Relaxed crystal structures

LaFeC2 (Amm2), relaxed in r2SCAN:
{"group": "Amm2", "cell": {"a": 4.134, "b": 4.587, "c": 6.014}, "sites": [["La", "2a", 0, 0, 0], ["Fe", "2b", 0.5, 0, 0.407], ["C", "4e", 0.5, 0.1524, 0.7171]]}
